Relaxed structures: amorphous SiO2/HfO2 with an oxide layer of 50% Mg and 50% Pm

Each slab has the added oxide between SiO2 below and HfO2 above. Learned potentials melted, quenched and relaxed it. DFT then relaxed only its middle, for up to 12 steps.

A slab (Hf24Mg4O106Pm4Si24), relaxed in r2SCAN:
162
Lattice="10.5 0 0 0 10.5 0 0 0 29" pbc="T T F"
O 7.371 4.934 5.41
O 4.651 5.591 5.382
O 2.756 3.813 5.618
O 6.246 7.569 5.597
O 1.428 1.684 5.657
O 9.384 2.866 5.652
O 9.777 0.232 5.922
Si 6.162 5.963 5.899
O 4.251 1.66 6.084
Si 10.389 1.69 6.226
Si 8.045 3.649 6.239
Si 3.29 5.213 6.201
O 2.093 6.323 6.213
O 6.211 10.37 6.223
Si 2.782 2.344 6.306
O 6.855 2.518 6.262
O 8.3 8.687 6.37
Si 6.706 8.83 6.543
O 0.492 8.458 6.56
Si 5.757 1.38 6.697
Si 9.676 9.382 6.806
Si 1.117 7.121 7.252
O 6.214 5.723 7.505
O 8.59 4.231 7.679
O 3.717 4.89 7.731
O 10.267 6.33 7.738
O 10.495 1.789 7.857
O 2.528 2.356 7.925
O 6.161 8.542 8.04
O 5.701 1.542 8.31
O 9.468 9.701 8.376
O 0.676 4.146 8.542
Si 9.78 4.975 8.504
Si 5.046 5.304 8.537
O 2.06 7.514 8.523
Si 1.121 2.605 8.699
O 5.501 4.046 9.434
O 4.846 6.637 9.438
Si 5.293 8.202 9.354
O 3.946 9.11 9.361
Si 5.719 2.437 9.657
Si 2.459 8.497 9.742
Si 10.076 9.449 9.83
O 1.24 9.647 9.77
O 9.218 5.377 9.971
O 1.215 2.197 10.219
O 9.685 7.96 10.308
O 4.395 1.951 10.504
O 7.034 2.141 10.497
O 6.178 8.415 10.753
O 9.649 0.05 10.913
Si 9.37 6.568 11.045
Mg 1.119 0.627 11.18
O 2.501 7.912 11.186
O 7.938 6.707 11.844
Pm 7.638 0.677 12.009
Si 4.184 1.577 12.034
Si 6.471 7.389 12.029
O 2.983 0.401 12.141
O 0.063 6.267 12.087
O 5.242 6.407 12.341
Mg 3.477 7.327 12.631
O 5.475 0.929 12.771
Mg 4.362 4.658 12.916
O 3.761 2.788 13.01
O 0.641 3.919 13.047
O 2.647 5.628 12.998
Si 1.059 5.519 13.149
O 0.948 10.039 13.196
O 6.62 8.381 13.342
O 8.071 2.606 13.541
Si 2.562 10.121 13.539
O 8.798 10.071 13.701
O 3.159 8.707 13.973
O 5.803 4.042 14.139
Hf 9.917 3.234 14.307
Si 10.226 10.271 14.286
Si 7.328 3.803 14.425
O 8.511 4.935 14.399
O 0.579 6.114 14.594
O 2.882 0.555 14.841
O 0.031 1.318 14.758
Pm 4.937 1.871 14.942
Si 6.184 8.66 14.883
O 5.535 10.112 15.153
Pm 9.259 6.915 15.391
O 5.167 7.604 15.571
O 0.023 9.244 15.57
Mg 1.692 1.819 15.835
O 7.529 8.514 15.865
O 7.497 3.218 15.957
O 0.402 3.492 15.997
O 3.231 2.944 16.176
Pm 3.701 9.028 16.369
O 1.77 0.4 17.342
O 8.982 5.525 17.357
O 8.841 0.213 17.537
O 5.486 2.432 17.451
O 2.112 5.308 17.596
Hf 0.189 9.602 17.551
O 5.444 4.985 17.68
O 5.52 10.073 17.729
Hf 7.106 3.704 17.85
Hf 3.682 3.787 17.833
Hf 0.258 4.263 17.76
Hf 7.351 9.274 17.752
O 1.443 8.161 18.018
O 9.263 8.174 18.041
O 9.194 3.077 18.365
O 3.949 7.538 18.476
O 1.49 2.944 18.569
O 6.969 7.638 18.888
Hf 2.191 6.637 19.042
Hf 5.4 1.091 19.066
Hf 5.396 6.385 19.117
Hf 8.794 6.528 19.094
Hf 2.128 1.164 19.199
Hf 8.819 1.324 19.214
O 3.797 2.388 19.28
O 7.053 2.358 19.364
O 0.193 0.192 19.534
O 0.185 5.638 19.499
O 7.276 5.169 19.566
O 7.288 10.389 19.628
O 3.709 5.227 19.677
O 3.681 10.429 19.672
O 1.963 1.171 21.276
O 5.458 1.17 21.27
O 8.967 1.173 21.269
O 1.964 6.42 21.273
O 5.461 6.421 21.273
O 8.964 6.424 21.27
O 1.962 3.898 21.466
O 5.459 3.899 21.462
O 8.96 3.901 21.463
O 1.964 9.147 21.465
O 5.46 9.149 21.469
O 8.963 9.153 21.465
Hf 0.21 5.018 21.756
Hf 3.71 5.019 21.758
Hf 7.21 5.018 21.756
Hf 0.214 10.269 21.757
Hf 3.711 10.267 21.762
Hf 7.211 10.266 21.756
Hf 1.961 2.434 22.858
Hf 5.459 2.433 22.852
Hf 8.961 2.432 22.851
Hf 1.962 7.683 22.856
Hf 5.461 7.682 22.857
Hf 8.962 7.685 22.853
O 0.211 1.143 23.228
O 3.712 1.144 23.231
O 7.212 1.143 23.221
O 0.212 6.395 23.224
O 3.711 6.393 23.228
O 7.213 6.394 23.225
O 0.209 3.584 23.282
O 3.711 3.585 23.284
O 7.208 3.582 23.278
O 0.212 8.836 23.282
O 3.71 8.834 23.288
O 7.212 8.834 23.282

A slab (Hf24Mg4O106Pm4Si24), relaxed in r2SCAN:
162
Lattice="10.5 0 0 0 10.5 0 0 0 29" pbc="T T F"
O 0.847 8.879 5.251
O 0.932 1.259 5.466
O 0.265 6.257 5.578
O 2.784 7.264 5.593
Si 1.23 7.497 6.021
Si 0.783 10.255 6.102
O 1.045 3.868 6.171
O 8.918 4.305 6.24
O 5.348 8.243 6.203
O 4.71 5.647 6.331
Si 4.135 7.156 6.45
Si 10.377 4.962 6.485
Si 1.398 2.364 6.596
O 9.794 10.191 6.698
O 8.168 1.87 6.822
O 2.973 2.084 6.897
O 4.761 0.127 6.987
O 6.418 3.913 7.018
O 2.071 10.156 7.12
Si 7.937 3.423 7.195
O 7.31 9.97 7.203
Si 5.804 9.42 7.271
Si 8.584 0.428 7.445
Si 3.33 0.616 7.527
Si 5.347 4.935 7.646
O 1.03 7.616 7.651
O 0.608 2.029 7.976
O 10.328 5.417 8.047
O 3.703 7.353 8.009
O 4.253 4.157 8.556
O 5.888 6.121 8.669
O 8.192 3.64 8.768
Si 0.256 6.779 8.816
O 5.713 8.797 8.775
O 9.165 0.664 8.967
O 3.46 0.611 9.134
Si 4.938 7.411 9.065
Si 0.019 1.48 9.358
O 9.485 7.573 9.408
O 1.275 6.309 9.989
O 1.107 0.665 10.157
Si 8.469 3.214 10.281
O 9.987 2.645 10.384
Si 2.676 0.688 10.537
O 4.284 7.339 10.529
Pm 3.762 4.104 10.734
O 7.47 2.05 11.01
Si 9.399 8.009 10.989
O 3.081 9.796 11.247
O 2.99 2.075 11.309
O 10.169 9.383 11.255
O 8.061 4.29 11.444
Si 3.442 8.275 11.599
O 7.927 8.315 11.577
Si 1.133 6.249 11.675
O 10.069 6.734 11.81
O 1.751 4.747 11.967
O 2.174 7.443 12.051
Pm 8.807 0.169 12.327
Si 7.083 3.184 12.252
O 5.56 3.696 12.362
O 4.474 8.353 12.809
Mg 7.577 7.777 13.342
O 0.212 1.107 13.368
O 7.672 2.54 13.595
Pm 1.813 3.06 13.736
O 0.87 6.424 13.961
O 7.472 9.688 14.04
O 3.968 1.808 14.202
O 10.431 9.121 14.173
O 6.044 7.096 14.345
Si 4.677 7.955 14.337
O 3.373 4.556 14.448
Mg 5.046 3.535 14.467
Si 0.579 0.085 14.602
O 8.859 7.06 14.679
Si 10.41 7.537 14.691
O 2.226 10.41 14.678
O 4.915 9.628 14.881
Si 3.696 0.484 15.083
O 3.508 7.377 15.202
Hf 2.197 5.85 15.448
Si 6.587 9.737 15.377
O 1.003 4.099 15.755
Mg 7.32 6.493 15.779
O 10.43 0.796 15.889
Pm 8.167 2.394 15.898
O 6.466 4.078 15.941
O 6.628 0.674 16.092
O 0.723 7.564 16.113
O 6.778 8.5 16.405
O 3.856 0.809 16.607
O 2.277 5.693 17.458
O 9.574 2.96 17.611
O 7.346 6.12 17.662
Mg 0.418 0.773 17.81
O 9.613 9.363 17.78
Hf 5.423 0.895 17.887
O 4.558 2.864 17.882
Hf 0.759 4.229 17.915
O 4.866 6.129 17.9
O 4.585 9.336 17.902
Hf 6.001 4.363 18.014
O 10.138 6.035 18.008
O 7.042 2.324 18.084
Hf 0.552 7.994 18.102
O 1.608 2.324 18.311
Hf 5.971 7.864 18.256
O 1.639 9.826 18.34
O 6.816 10.175 18.794
Hf 3.331 6.012 19.288
Hf 8.621 6.06 19.332
Hf 8.603 2.726 19.373
Hf 3.223 2.763 19.384
O 2.129 7.631 19.379
Hf 3.256 9.388 19.364
Hf 8.545 9.531 19.418
O 7.366 4.4 19.519
O 2.065 4.443 19.575
O 7.417 7.757 19.605
O 4.214 0.847 19.692
O 9.569 0.88 19.739
O 9.89 4.265 19.845
O 4.632 4.372 19.854
O 4.618 7.773 19.894
O 9.9 7.834 19.874
O 3.406 2.581 21.506
O 8.653 2.579 21.503
O 3.401 6.073 21.509
O 8.65 6.073 21.51
O 3.404 9.572 21.51
O 8.653 9.57 21.508
O 0.679 2.576 21.703
O 5.93 2.574 21.698
O 0.676 6.075 21.712
O 5.928 6.073 21.706
O 0.678 9.572 21.706
O 5.928 9.573 21.703
Hf 4.816 0.825 21.992
Hf 10.067 0.824 21.99
Hf 4.813 4.324 21.991
Hf 10.063 4.324 21.995
Hf 4.813 7.822 21.993
Hf 10.064 7.824 21.999
Hf 2.151 2.575 23.09
Hf 7.401 2.575 23.087
Hf 2.15 6.073 23.095
Hf 7.399 6.072 23.093
Hf 2.149 9.572 23.094
Hf 7.399 9.572 23.091
O 1.004 0.825 23.517
O 3.444 0.826 23.462
O 6.253 0.826 23.516
O 8.692 0.826 23.457
O 1.001 4.322 23.522
O 3.442 4.324 23.465
O 6.251 4.323 23.516
O 8.692 4.323 23.467
O 1.001 7.826 23.526
O 3.441 7.823 23.463
O 6.251 7.824 23.519
O 8.691 7.824 23.469
